Relaxed structures from a DFT study of an adlayer of atomic N on Co(0001)

They can include metastable forms and reference structures, such as a clean host or a free molecule. Learned potentials proposed many of the starting structures, and made any amorphous part.

A slab (Co64N, net moment 102.1 μB), relaxed in rev-vdW-DF2 with the first 32 atoms held:
65
Lattice="9.913 0 0 -4.9565 8.5849 0 0 0 20" pbc="T T F"
Co 0 1.431 6
Co 2.478 1.431 6
Co 4.957 1.431 6
Co 7.435 1.431 6
Co -1.239 3.577 6
Co 1.239 3.577 6
Co 3.717 3.577 6
Co 6.196 3.577 6
Co -2.478 5.723 6
Co 0 5.723 6
Co 2.478 5.723 6
Co 4.957 5.723 6
Co -3.717 7.87 6
Co -1.239 7.87 6
Co 1.239 7.87 6
Co 3.717 7.87 6
Co 1.239 0.715 8.001
Co 3.717 0.715 8.001
Co 6.196 0.715 8.001
Co 8.674 0.715 8.001
Co 0 2.862 8.001
Co 2.478 2.862 8.001
Co 4.957 2.862 8.001
Co 7.435 2.862 8.001
Co -1.239 5.008 8.001
Co 1.239 5.008 8.001
Co 3.717 5.008 8.001
Co 6.196 5.008 8.001
Co -2.478 7.154 8.001
Co 0 7.154 8.001
Co 2.478 7.154 8.001
Co 4.957 7.154 8.001
Co 0.007 1.425 10.035
Co 2.49 1.429 10.049
Co 4.963 1.427 10.011
Co 7.437 1.427 10.047
Co -1.23 3.575 10.036
Co 1.244 3.574 10.038
Co 3.724 3.566 10.048
Co 6.201 3.567 10.046
Co -2.474 5.72 10.035
Co 0.005 5.716 10.036
Co 2.486 5.719 10.035
Co 4.963 5.718 10.033
Co -3.71 7.865 10.033
Co -1.229 7.868 10.046
Co 1.242 7.868 10.048
Co 3.724 7.865 10.033
Co 1.24 0.712 11.975
Co 3.671 0.677 12.042
Co 6.248 0.684 12.044
Co 8.68 0.711 11.974
Co 0.005 2.854 11.977
Co 2.445 2.882 11.978
Co 4.964 2.919 12.044
Co 7.479 2.881 11.974
Co -1.238 5.006 11.977
Co 1.247 5.007 11.977
Co 3.721 5.008 11.975
Co 6.199 5.008 11.974
Co -2.478 7.147 11.974
Co 0.004 7.105 11.975
Co 2.485 7.149 11.975
Co 4.96 7.152 11.972
N 4.951 1.432 12.967

A slab (Co64N4, net moment 96.6 μB), relaxed in rev-vdW-DF2 with the first 32 atoms held:
68
Lattice="9.913 0 0 -4.9565 8.5849 0 0 0 20" pbc="T T F"
Co 0 1.431 6
Co 2.478 1.431 6
Co 4.957 1.431 6
Co 7.435 1.431 6
Co -1.239 3.577 6
Co 1.239 3.577 6
Co 3.717 3.577 6
Co 6.196 3.577 6
Co -2.478 5.723 6
Co 0 5.723 6
Co 2.478 5.723 6
Co 4.957 5.723 6
Co -3.717 7.87 6
Co -1.239 7.87 6
Co 1.239 7.87 6
Co 3.717 7.87 6
Co 1.239 0.715 8.001
Co 3.717 0.715 8.001
Co 6.196 0.715 8.001
Co 8.674 0.715 8.001
Co 0 2.862 8.001
Co 2.478 2.862 8.001
Co 4.957 2.862 8.001
Co 7.435 2.862 8.001
Co -1.239 5.008 8.001
Co 1.239 5.008 8.001
Co 3.717 5.008 8.001
Co 6.196 5.008 8.001
Co -2.478 7.154 8.001
Co 0 7.154 8.001
Co 2.478 7.154 8.001
Co 4.957 7.154 8.001
Co -0.001 1.431 10.039
Co 2.477 1.432 10.039
Co 4.955 1.431 10.039
Co 7.434 1.431 10.039
Co -1.241 3.577 10.037
Co 1.238 3.577 9.996
Co 3.716 3.577 10.037
Co 6.194 3.577 9.996
Co -2.479 5.723 10.039
Co -0.001 5.724 10.039
Co 2.477 5.723 10.039
Co 4.955 5.724 10.039
Co -3.719 7.87 10.037
Co -1.241 7.87 9.996
Co 1.238 7.87 10.037
Co 3.716 7.87 9.996
Co 1.239 0.714 11.945
Co 6.196 0.714 11.945
Co -1.239 5.007 11.945
Co 3.718 5.007 11.945
Co 3.717 0.758 12.019
Co 8.673 0.757 12.019
Co -0.038 2.84 12.018
Co 2.515 2.84 12.019
Co 4.918 2.84 12.018
Co 7.472 2.84 12.019
Co 1.239 5.05 12.019
Co 6.195 5.05 12.019
Co -2.516 7.132 12.018
Co 0.037 7.132 12.019
Co 2.44 7.132 12.018
Co 4.994 7.132 12.019
N 1.239 3.576 12.979
N 6.196 3.576 12.978
N -1.239 7.869 12.978
N 3.718 7.868 12.978

A slab (Co64N4, net moment 96 μB), relaxed in rev-vdW-DF2 with the first 32 atoms held:
68
Lattice="9.913 0 0 -4.9565 8.5849 0 0 0 20" pbc="T T F"
Co 0 1.431 6
Co 2.478 1.431 6
Co 4.957 1.431 6
Co 7.435 1.431 6
Co -1.239 3.577 6
Co 1.239 3.577 6
Co 3.717 3.577 6
Co 6.196 3.577 6
Co -2.478 5.723 6
Co 0 5.723 6
Co 2.478 5.723 6
Co 4.957 5.723 6
Co -3.717 7.87 6
Co -1.239 7.87 6
Co 1.239 7.87 6
Co 3.717 7.87 6
Co 1.239 0.715 8.001
Co 3.717 0.715 8.001
Co 6.196 0.715 8.001
Co 8.674 0.715 8.001
Co 0 2.862 8.001
Co 2.478 2.862 8.001
Co 4.957 2.862 8.001
Co 7.435 2.862 8.001
Co -1.239 5.008 8.001
Co 1.239 5.008 8.001
Co 3.717 5.008 8.001
Co 6.196 5.008 8.001
Co -2.478 7.154 8.001
Co 0 7.154 8.001
Co 2.478 7.154 8.001
Co 4.957 7.154 8.001
Co 0.005 1.426 10.039
Co 2.482 1.435 10.035
Co 4.956 1.431 9.996
Co 7.431 1.422 10.035
Co -1.235 3.582 10.036
Co 1.239 3.577 9.996
Co 3.714 3.568 10.034
Co 6.201 3.573 10.039
Co -2.479 5.723 9.996
Co -0.003 5.715 10.034
Co 2.483 5.719 10.039
Co 4.961 5.728 10.035
Co -3.721 7.861 10.034
Co -1.234 7.865 10.039
Co 1.243 7.874 10.036
Co 3.717 7.869 9.996
Co 1.278 0.691 11.942
Co 7.474 2.837 11.943
Co 3.756 4.983 11.942
Co 0.039 7.129 11.943
Co 3.676 0.695 12.013
Co 6.208 0.707 12.024
Co 8.669 0.759 12.014
Co -0.041 2.841 12.013
Co 2.491 2.853 12.024
Co 4.952 2.906 12.014
Co -1.226 5 12.024
Co 6.155 4.988 12.013
Co 1.235 5.052 12.014
Co 2.437 7.134 12.013
Co 4.97 7.146 12.024
Co -2.483 7.199 12.014
N 4.93 1.445 12.981
N 1.213 3.591 12.98
N -2.504 5.738 12.981
N 3.691 7.883 12.981

A slab (Co64N4, net moment 96.7 μB), relaxed in rev-vdW-DF2 with the first 32 atoms held:
68
Lattice="9.913 0 0 -4.9565 8.5849 0 0 0 20" pbc="T T F"
Co 0 1.431 6
Co 2.478 1.431 6
Co 4.957 1.431 6
Co 7.435 1.431 6
Co -1.239 3.577 6
Co 1.239 3.577 6
Co 3.717 3.577 6
Co 6.196 3.577 6
Co -2.478 5.723 6
Co 0 5.723 6
Co 2.478 5.723 6
Co 4.957 5.723 6
Co -3.717 7.87 6
Co -1.239 7.87 6
Co 1.239 7.87 6
Co 3.717 7.87 6
Co 1.239 0.715 8.001
Co 3.717 0.715 8.001
Co 6.196 0.715 8.001
Co 8.674 0.715 8.001
Co 0 2.862 8.001
Co 2.478 2.862 8.001
Co 4.957 2.862 8.001
Co 7.435 2.862 8.001
Co -1.239 5.008 8.001
Co 1.239 5.008 8.001
Co 3.717 5.008 8.001
Co 6.196 5.008 8.001
Co -2.478 7.154 8.001
Co 0 7.154 8.001
Co 2.478 7.154 8.001
Co 4.957 7.154 8.001
Co 2.484 1.423 10.05
Co 4.961 1.432 10.032
Co 7.432 1.433 10.03
Co -1.24 3.575 10.012
Co 1.24 3.575 10.03
Co 3.723 3.575 10.012
Co 6.197 3.581 9.999
Co -2.476 5.723 10.046
Co -0.001 5.725 10.021
Co 2.483 5.723 10.02
Co 4.956 5.722 10.042
Co -3.715 7.876 10.022
Co -1.239 7.864 9.991
Co 1.24 7.868 10.037
Co 3.721 7.865 9.992
Co -0.004 1.422 10.052
Co 6.199 0.71 11.936
Co -1.192 4.978 11.94
Co 3.679 4.979 11.939
Co 3.754 0.74 12.012
Co 8.639 0.741 12.013
Co 4.915 2.84 12.015
Co 7.486 2.84 12.016
Co 1.24 5.021 11.952
Co 6.196 5.057 12.019
Co -2.516 7.147 12.013
Co 0.049 7.11 12.015
Co 2.436 7.108 12.014
Co 5.002 7.146 12.013
Co 1.24 0.739 12.059
Co -0.035 2.866 12.063
Co 2.519 2.87 12.06
N 6.202 3.576 12.96
N -1.222 7.85 12.969
N 3.705 7.851 12.967
N 1.246 2.202 13.066

A slab (Co64N4, net moment 96.6 μB), relaxed in rev-vdW-DF2 with the first 32 atoms held:
68
Lattice="9.913 0 0 -4.9565 8.5849 0 0 0 20" pbc="T T F"
Co 0 1.431 6
Co 2.478 1.431 6
Co 4.957 1.431 6
Co 7.435 1.431 6
Co -1.239 3.577 6
Co 1.239 3.577 6
Co 3.717 3.577 6
Co 6.196 3.577 6
Co -2.478 5.723 6
Co 0 5.723 6
Co 2.478 5.723 6
Co 4.957 5.723 6
Co -3.717 7.87 6
Co -1.239 7.87 6
Co 1.239 7.87 6
Co 3.717 7.87 6
Co 1.239 0.715 8.001
Co 3.717 0.715 8.001
Co 6.196 0.715 8.001
Co 8.674 0.715 8.001
Co 0 2.862 8.001
Co 2.478 2.862 8.001
Co 4.957 2.862 8.001
Co 7.435 2.862 8.001
Co -1.239 5.008 8.001
Co 1.239 5.008 8.001
Co 3.717 5.008 8.001
Co 6.196 5.008 8.001
Co -2.478 7.154 8.001
Co 0 7.154 8.001
Co 2.478 7.154 8.001
Co 4.957 7.154 8.001
Co -0.004 1.427 10.05
Co 2.491 1.439 10.021
Co 4.96 1.434 9.995
Co -1.239 3.588 10.047
Co 1.24 3.58 10.003
Co 3.723 3.571 10.031
Co 6.205 3.578 10.017
Co -2.478 5.727 9.99
Co 0.003 5.724 10.018
Co 2.491 5.724 10.028
Co 4.96 5.732 10.04
Co -3.719 7.867 10.028
Co -1.234 7.869 10.037
Co 1.244 7.872 10.025
Co 3.72 7.881 10.001
Co 7.44 1.424 10.071
Co 1.302 0.721 11.941
Co 2.443 2.883 11.947
Co 1.245 4.998 11.943
Co 0.038 7.123 11.939
Co 3.667 0.693 12.01
Co 6.169 0.678 12.015
Co 4.963 2.905 12.012
Co 7.44 2.854 12.044
Co -1.178 5.019 12.019
Co 3.724 4.963 11.954
Co 6.17 4.98 12.004
Co 2.424 7.114 12.01
Co 4.978 7.139 12.018
Co -2.486 7.199 12.011
Co 0.043 2.884 12.057
Co 8.671 0.731 12.23
N 4.918 1.444 12.976
N -2.479 5.735 12.965
N 3.692 7.753 13.028
N -1.204 2.254 13.112

A slab (Co64N6, net moment 92.9 μB), relaxed in rev-vdW-DF2 with the first 32 atoms held:
70
Lattice="9.913 0 0 -4.9565 8.5849 0 0 0 20" pbc="T T F"
Co 0 1.431 6
Co 2.478 1.431 6
Co 4.957 1.431 6
Co 7.435 1.431 6
Co -1.239 3.577 6
Co 1.239 3.577 6
Co 3.717 3.577 6
Co 6.196 3.577 6
Co -2.478 5.723 6
Co 0 5.723 6
Co 2.478 5.723 6
Co 4.957 5.723 6
Co -3.717 7.87 6
Co -1.239 7.87 6
Co 1.239 7.87 6
Co 3.717 7.87 6
Co 1.239 0.715 8.001
Co 3.717 0.715 8.001
Co 6.196 0.715 8.001
Co 8.674 0.715 8.001
Co 0 2.862 8.001
Co 2.478 2.862 8.001
Co 4.957 2.862 8.001
Co 7.435 2.862 8.001
Co -1.239 5.008 8.001
Co 1.239 5.008 8.001
Co 3.717 5.008 8.001
Co 6.196 5.008 8.001
Co -2.478 7.154 8.001
Co 0 7.154 8.001
Co 2.478 7.154 8.001
Co 4.957 7.154 8.001
Co -0.009 1.436 10.026
Co 2.483 1.435 10.042
Co 4.943 1.428 9.983
Co 1.226 3.572 9.987
Co 3.715 3.577 10.014
Co 6.202 3.573 9.995
Co -2.482 5.737 9.983
Co -0.005 5.723 9.997
Co 2.484 5.72 10.022
Co 4.955 5.725 10.014
Co -3.719 7.863 10.042
Co 1.237 7.874 9.997
Co 3.715 7.883 9.987
Co 7.435 1.422 10.059
Co -1.231 3.581 10.059
Co -1.251 7.876 10.06
Co 3.756 4.986 11.936
Co 0.058 7.12 11.916
Co 1.28 0.692 12.012
Co 6.182 0.671 11.993
Co 2.521 2.892 11.993
Co 4.973 2.918 11.977
Co 7.441 2.858 12.03
Co -1.208 5.042 11.993
Co 6.154 4.965 11.977
Co 1.233 5.069 11.981
Co 2.422 7.129 11.981
Co 4.952 7.102 11.993
Co 3.722 0.73 12.217
Co 8.684 0.697 12.201
Co 0.021 2.862 12.201
Co -2.489 7.143 12.217
N 5.069 1.524 13.024
N 1.353 3.673 13.018
N -2.503 5.579 13.024
N 3.692 7.723 13.018
N 8.615 2.18 13.13
N 2.413 0.037 13.158

A slab (Co64N6, net moment 92.7 μB), relaxed in rev-vdW-DF2 with the first 32 atoms held:
70
Lattice="9.913 0 0 -4.9565 8.5849 0 0 0 20" pbc="T T F"
Co 0 1.431 6
Co 2.478 1.431 6
Co 4.957 1.431 6
Co 7.435 1.431 6
Co -1.239 3.577 6
Co 1.239 3.577 6
Co 3.717 3.577 6
Co 6.196 3.577 6
Co -2.478 5.723 6
Co 0 5.723 6
Co 2.478 5.723 6
Co 4.957 5.723 6
Co -3.717 7.87 6
Co -1.239 7.87 6
Co 1.239 7.87 6
Co 3.717 7.87 6
Co 1.239 0.715 8.001
Co 3.717 0.715 8.001
Co 6.196 0.715 8.001
Co 8.674 0.715 8.001
Co 0 2.862 8.001
Co 2.478 2.862 8.001
Co 4.957 2.862 8.001
Co 7.435 2.862 8.001
Co -1.239 5.008 8.001
Co 1.239 5.008 8.001
Co 3.717 5.008 8.001
Co 6.196 5.008 8.001
Co -2.478 7.154 8.001
Co 0 7.154 8.001
Co 2.478 7.154 8.001
Co 4.957 7.154 8.001
Co 0.01 1.403 10.044
Co 2.484 1.43 10.05
Co 4.96 1.432 9.994
Co 7.428 1.433 9.997
Co -1.226 3.587 10.026
Co 1.232 3.58 10.025
Co 3.717 3.575 9.993
Co 6.189 3.569 10.043
Co -2.479 5.708 10.038
Co -0.011 5.714 9.985
Co 2.482 5.723 10.007
Co 4.964 5.751 10.035
Co -3.724 7.875 10.001
Co -1.232 7.87 9.995
Co 1.238 7.872 10.029
Co 3.727 7.86 10.007
Co 3.73 4.981 11.925
Co 3.752 0.671 11.992
Co 6.225 0.726 11.991
Co 8.62 0.751 11.995
Co -0.016 2.769 12.026
Co 7.502 2.848 12.025
Co 2.479 2.928 12.033
Co 4.901 2.906 12.001
Co 1.304 5 11.988
Co 2.431 7.12 11.977
Co -2.419 7.157 11.955
Co -0.001 7.157 11.979
Co 6.144 4.972 12.058
Co 1.316 0.75 12.212
Co -1.244 4.993 12.204
Co 4.961 7.167 12.169
N 4.965 1.452 12.97
N 0.114 5.753 13.015
N 3.57 7.908 13.001
N 1.265 2.276 13.113
N 7.35 4.232 13.093
N -3.558 7.799 13.062

A slab (Co64N6, net moment 92.6 μB), relaxed in rev-vdW-DF2 with the first 32 atoms held:
70
Lattice="9.913 0 0 -4.9565 8.5849 0 0 0 20" pbc="T T F"
Co 0 1.431 6
Co 2.478 1.431 6
Co 4.957 1.431 6
Co 7.435 1.431 6
Co -1.239 3.577 6
Co 1.239 3.577 6
Co 3.717 3.577 6
Co 6.196 3.577 6
Co -2.478 5.723 6
Co 0 5.723 6
Co 2.478 5.723 6
Co 4.957 5.723 6
Co -3.717 7.87 6
Co -1.239 7.87 6
Co 1.239 7.87 6
Co 3.717 7.87 6
Co 1.239 0.715 8.001
Co 3.717 0.715 8.001
Co 6.196 0.715 8.001
Co 8.674 0.715 8.001
Co 0 2.862 8.001
Co 2.478 2.862 8.001
Co 4.957 2.862 8.001
Co 7.435 2.862 8.001
Co -1.239 5.008 8.001
Co 1.239 5.008 8.001
Co 3.717 5.008 8.001
Co 6.196 5.008 8.001
Co -2.478 7.154 8.001
Co 0 7.154 8.001
Co 2.478 7.154 8.001
Co 4.957 7.154 8.001
Co -0.002 1.432 9.984
Co 2.487 1.431 10.039
Co 4.944 1.438 9.999
Co 7.43 1.428 10.014
Co -1.239 3.583 10.014
Co 1.238 3.578 9.978
Co 3.722 3.569 10.04
Co -2.49 5.731 9.999
Co -0.005 5.72 10.014
Co 2.477 5.724 9.985
Co 4.966 5.723 10.04
Co -3.712 7.862 10.039
Co 1.24 7.875 10.014
Co 3.716 7.87 9.978
Co 6.186 3.583 10.069
Co -1.248 7.875 10.07
Co 7.512 2.817 11.93
Co 0.077 7.11 11.931
Co 1.23 0.721 11.995
Co 6.262 0.677 11.989
Co 8.692 0.752 11.981
Co -0.023 2.828 11.981
Co 2.474 2.864 12
Co -1.173 4.969 11.989
Co 1.257 5.045 11.981
Co 3.709 5.013 11.996
Co 2.455 7.12 11.981
Co 4.953 7.156 12
Co 3.724 0.701 12.227
Co 4.974 2.864 12.227
Co 6.204 4.993 12.228
Co -2.461 7.156 12.227
N 1.208 3.595 12.965
N 3.687 7.886 12.964
N 2.362 0.068 13.135
N 5.109 1.343 13.082
N 4.842 4.36 13.136
N -2.324 5.636 13.083

A slab (Co64N6, net moment 92.9 μB), relaxed in rev-vdW-DF2 with the first 32 atoms held:
70
Lattice="9.913 0 0 -4.9565 8.5849 0 0 0 20" pbc="T T F"
Co 0 1.431 6
Co 2.478 1.431 6
Co 4.957 1.431 6
Co 7.435 1.431 6
Co -1.239 3.577 6
Co 1.239 3.577 6
Co 3.717 3.577 6
Co 6.196 3.577 6
Co -2.478 5.723 6
Co 0 5.723 6
Co 2.478 5.723 6
Co 4.957 5.723 6
Co -3.717 7.87 6
Co -1.239 7.87 6
Co 1.239 7.87 6
Co 3.717 7.87 6
Co 1.239 0.715 8.001
Co 3.717 0.715 8.001
Co 6.196 0.715 8.001
Co 8.674 0.715 8.001
Co 0 2.862 8.001
Co 2.478 2.862 8.001
Co 4.957 2.862 8.001
Co 7.435 2.862 8.001
Co -1.239 5.008 8.001
Co 1.239 5.008 8.001
Co 3.717 5.008 8.001
Co 6.196 5.008 8.001
Co -2.478 7.154 8.001
Co 0 7.154 8.001
Co 2.478 7.154 8.001
Co 4.957 7.154 8.001
Co 0.001 1.437 10.047
Co 2.47 1.413 10.022
Co 4.971 1.422 10.024
Co 7.426 1.438 9.991
Co -1.245 3.57 10.023
Co 1.249 3.593 10.033
Co 3.707 3.582 9.984
Co 6.213 3.57 10.034
Co -2.487 5.731 10.026
Co 0.003 5.73 9.971
Co 2.48 5.727 9.989
Co 4.96 5.725 10.011
Co -3.724 7.881 9.989
Co -1.251 7.87 10.023
Co 3.718 7.868 10.012
Co 1.245 7.874 10.058
Co 4.905 2.889 11.905
Co 8.669 0.681 11.982
Co 3.778 0.766 12.025
Co 2.537 2.805 12.022
Co 0.061 2.91 12.04
Co -1.202 5.021 12.008
Co 1.182 5.036 11.992
Co 3.754 4.952 11.986
Co 6.147 4.956 12.035
Co -2.456 7.136 12.001
Co -0.05 7.122 12.012
Co 2.53 7.149 12.001
Co 4.945 7.124 11.983
Co 1.23 0.738 12.184
Co 6.169 0.671 12.216
Co 7.464 2.901 12.217
N 2.492 5.685 12.954
N -3.725 7.782 13.01
N 7.519 1.38 13.069
N 1.28 2.243 13.107
N -2.46 4.448 13.084
N -0.114 8.484 13.108

A slab (Co64N8, net moment 88.1 μB), relaxed in rev-vdW-DF2 with the first 32 atoms held:
72
Lattice="9.913 0 0 -4.9565 8.5849 0 0 0 20" pbc="T T F"
Co 0 1.431 6
Co 2.478 1.431 6
Co 4.957 1.431 6
Co 7.435 1.431 6
Co -1.239 3.577 6
Co 1.239 3.577 6
Co 3.717 3.577 6
Co 6.196 3.577 6
Co -2.478 5.723 6
Co 0 5.723 6
Co 2.478 5.723 6
Co 4.957 5.723 6
Co -3.717 7.87 6
Co -1.239 7.87 6
Co 1.239 7.87 6
Co 3.717 7.87 6
Co 1.239 0.715 8.001
Co 3.717 0.715 8.001
Co 6.196 0.715 8.001
Co 8.674 0.715 8.001
Co 0 2.862 8.001
Co 2.478 2.862 8.001
Co 4.957 2.862 8.001
Co 7.435 2.862 8.001
Co -1.239 5.008 8.001
Co 1.239 5.008 8.001
Co 3.717 5.008 8.001
Co 6.196 5.008 8.001
Co -2.478 7.154 8.001
Co 0 7.154 8.001
Co 2.478 7.154 8.001
Co 4.957 7.154 8.001
Co -0.006 1.435 10.014
Co 2.485 1.424 10.01
Co 4.943 1.438 9.977
Co 7.444 1.428 10.01
Co -1.232 3.571 10.009
Co 1.226 3.584 9.977
Co 3.726 3.574 10.009
Co 6.189 3.581 10.014
Co -2.491 5.731 9.977
Co 0.009 5.721 10.009
Co 2.472 5.727 10.014
Co 4.963 5.716 10.009
Co -3.708 7.867 10.009
Co -1.245 7.873 10.014
Co 1.246 7.863 10.01
Co 3.705 7.877 9.977
Co 6.241 0.69 11.944
Co 2.524 2.835 11.943
Co -1.193 4.981 11.943
Co 5.001 7.128 11.942
Co 1.297 0.681 11.996
Co 7.493 2.828 11.995
Co 3.775 4.974 11.995
Co 0.059 7.12 11.996
Co 3.745 0.678 12.173
Co 8.719 0.711 12.174
Co 0.028 2.825 12.174
Co 5.002 2.856 12.173
Co 1.285 5.002 12.173
Co 6.223 4.971 12.173
Co -2.433 7.148 12.172
Co 2.505 7.117 12.173
N 2.42 0.033 13.134
N 5.108 1.343 13.051
N 8.615 2.181 13.134
N 1.392 3.488 13.052
N 4.898 4.326 13.134
N -2.326 5.635 13.051
N 1.18 6.472 13.135
N 3.869 7.782 13.051

A slab (Co64N8, net moment 88.2 μB), relaxed in rev-vdW-DF2 with the first 32 atoms held:
72
Lattice="9.913 0 0 -4.9565 8.5849 0 0 0 20" pbc="T T F"
Co 0 1.431 6
Co 2.478 1.431 6
Co 4.957 1.431 6
Co 7.435 1.431 6
Co -1.239 3.577 6
Co 1.239 3.577 6
Co 3.717 3.577 6
Co 6.196 3.577 6
Co -2.478 5.723 6
Co 0 5.723 6
Co 2.478 5.723 6
Co 4.957 5.723 6
Co -3.717 7.87 6
Co -1.239 7.87 6
Co 1.239 7.87 6
Co 3.717 7.87 6
Co 1.239 0.715 8.001
Co 3.717 0.715 8.001
Co 6.196 0.715 8.001
Co 8.674 0.715 8.001
Co 0 2.862 8.001
Co 2.478 2.862 8.001
Co 4.957 2.862 8.001
Co 7.435 2.862 8.001
Co -1.239 5.008 8.001
Co 1.239 5.008 8.001
Co 3.717 5.008 8.001
Co 6.196 5.008 8.001
Co -2.478 7.154 8.001
Co 0 7.154 8.001
Co 2.478 7.154 8.001
Co 4.957 7.154 8.001
Co 2.461 1.436 10.009
Co 4.964 1.435 10.015
Co 7.433 1.433 9.994
Co -1.237 3.583 10.018
Co 1.234 3.557 10.022
Co 3.705 3.572 9.978
Co 6.205 3.572 10.023
Co -2.467 5.711 10
Co -0.011 5.732 9.982
Co 2.482 5.711 9.979
Co 4.959 5.74 9.992
Co -3.721 7.879 9.978
Co -1.219 7.875 9.996
Co 3.723 7.867 9.997
Co -0.027 1.392 10.078
Co 1.244 7.887 10.057
Co 1.306 4.986 11.941
Co -2.386 7.123 11.916
Co 3.76 0.698 11.983
Co 0.034 2.81 12.017
Co 4.97 2.869 11.967
Co 3.752 5.028 11.966
Co 6.202 5.015 11.989
Co 2.477 7.052 11.959
Co 5.043 7.106 12.082
Co 8.637 0.627 12.165
Co 1.302 0.7 12.185
Co 6.164 0.749 12.203
Co 2.492 2.849 12.179
Co 7.47 2.946 12.152
Co -1.19 5.003 12.189
Co 0.053 7.151 12.194
N 3.823 3.635 13.014
N 3.672 7.644 13.022
N -3.509 7.756 13.031
N 4.857 0.036 13.143
N 7.459 1.506 13.091
N 1.187 2.168 13.142
N 7.359 4.421 13.12
N 0.189 5.635 13.071

A slab (Co64N8, net moment 88 μB), relaxed in rev-vdW-DF2 with the first 32 atoms held:
72
Lattice="9.913 0 0 -4.9565 8.5849 0 0 0 20" pbc="T T F"
Co 0 1.431 6
Co 2.478 1.431 6
Co 4.957 1.431 6
Co 7.435 1.431 6
Co -1.239 3.577 6
Co 1.239 3.577 6
Co 3.717 3.577 6
Co 6.196 3.577 6
Co -2.478 5.723 6
Co 0 5.723 6
Co 2.478 5.723 6
Co 4.957 5.723 6
Co -3.717 7.87 6
Co -1.239 7.87 6
Co 1.239 7.87 6
Co 3.717 7.87 6
Co 1.239 0.715 8.001
Co 3.717 0.715 8.001
Co 6.196 0.715 8.001
Co 8.674 0.715 8.001
Co 0 2.862 8.001
Co 2.478 2.862 8.001
Co 4.957 2.862 8.001
Co 7.435 2.862 8.001
Co -1.239 5.008 8.001
Co 1.239 5.008 8.001
Co 3.717 5.008 8.001
Co 6.196 5.008 8.001
Co -2.478 7.154 8.001
Co 0 7.154 8.001
Co 2.478 7.154 8.001
Co 4.957 7.154 8.001
Co 4.965 1.438 10
Co 7.448 1.435 9.999
Co -1.249 3.584 10.014
Co 1.232 3.568 10.026
Co 3.711 3.571 9.997
Co -2.476 5.698 10.012
Co -0.011 5.721 9.982
Co 2.476 5.718 9.986
Co 4.971 5.736 9.984
Co -3.716 7.881 9.979
Co -1.223 7.864 9.969
Co 1.252 7.904 10.036
Co 3.734 7.858 9.988
Co -0.012 1.396 10.063
Co 2.479 1.448 10.054
Co 6.17 3.535 10.083
Co 3.741 5.091 11.949
Co -2.371 7.131 11.915
Co 2.441 7.097 11.949
Co 3.716 0.632 11.96
Co 0.009 2.816 12.006
Co 1.276 5.019 11.96
Co 6.187 4.994 12.002
Co 0.03 7.184 11.986
Co 8.697 0.602 12.127
Co 6.229 0.74 12.117
Co 5.072 7.098 12.089
Co 1.302 0.704 12.196
Co 4.865 2.831 12.178
Co 2.416 2.914 12.208
Co 7.481 2.92 12.173
Co -1.209 5.02 12.194
N 0.142 5.784 13.026
N 3.684 7.616 13.003
N -3.486 7.761 13.044
N 4.852 1.286 13.056
N 7.541 1.46 13.078
N 3.68 3.787 13.061
N 7.359 4.396 13.126
N 1.139 2.166 13.152

A slab (Co64N9, net moment 86.4 μB), relaxed in rev-vdW-DF2 with the first 32 atoms held:
73
Lattice="9.913 0 0 -4.9565 8.5849 0 0 0 20" pbc="T T F"
Co 0 1.431 6
Co 2.478 1.431 6
Co 4.957 1.431 6
Co 7.435 1.431 6
Co -1.239 3.577 6
Co 1.239 3.577 6
Co 3.717 3.577 6
Co 6.196 3.577 6
Co -2.478 5.723 6
Co 0 5.723 6
Co 2.478 5.723 6
Co 4.957 5.723 6
Co -3.717 7.87 6
Co -1.239 7.87 6
Co 1.239 7.87 6
Co 3.717 7.87 6
Co 1.239 0.715 8.001
Co 3.717 0.715 8.001
Co 6.196 0.715 8.001
Co 8.674 0.715 8.001
Co 0 2.862 8.001
Co 2.478 2.862 8.001
Co 4.957 2.862 8.001
Co 7.435 2.862 8.001
Co -1.239 5.008 8.001
Co 1.239 5.008 8.001
Co 3.717 5.008 8.001
Co 6.196 5.008 8.001
Co -2.478 7.154 8.001
Co 0 7.154 8.001
Co 2.478 7.154 8.001
Co 4.957 7.154 8.001
Co 2.465 1.438 10.003
Co 4.97 1.408 9.993
Co 7.428 1.429 9.979
Co -1.238 3.576 9.997
Co 3.706 3.576 9.976
Co 6.205 3.586 9.984
Co -2.481 5.711 9.984
Co -0.002 5.73 9.979
Co 2.479 5.713 10.009
Co 4.923 5.743 10.006
Co -3.722 7.88 9.976
Co -1.212 7.869 9.993
Co 3.726 7.874 10.009
Co -0.01 1.413 10.051
Co 1.249 3.595 10.051
Co 1.271 7.851 10.099
Co 5.03 2.802 11.899
Co -2.39 7.12 11.899
Co 3.769 0.685 11.982
Co 0.025 2.847 12
Co 6.171 5.022 11.983
Co 8.678 0.731 12.115
Co 7.437 2.932 12.105
Co 3.779 4.922 12.102
Co -1.299 4.971 12.105
Co 1.228 4.997 12.115
Co 2.568 7.102 12.125
Co 5.062 7.144 12.102
Co 1.309 0.723 12.172
Co 6.201 0.707 12.199
Co 2.506 2.797 12.172
Co 0.01 7.153 12.199
N 3.912 3.392 13.031
N -3.46 7.793 13.031
N 4.878 0.045 13.145
N 7.448 1.521 13.089
N 1.161 2.192 13.134
N 7.288 4.377 13.11
N 2.529 5.642 13.078
N -0.071 5.667 13.089
N 3.813 7.867 13.078
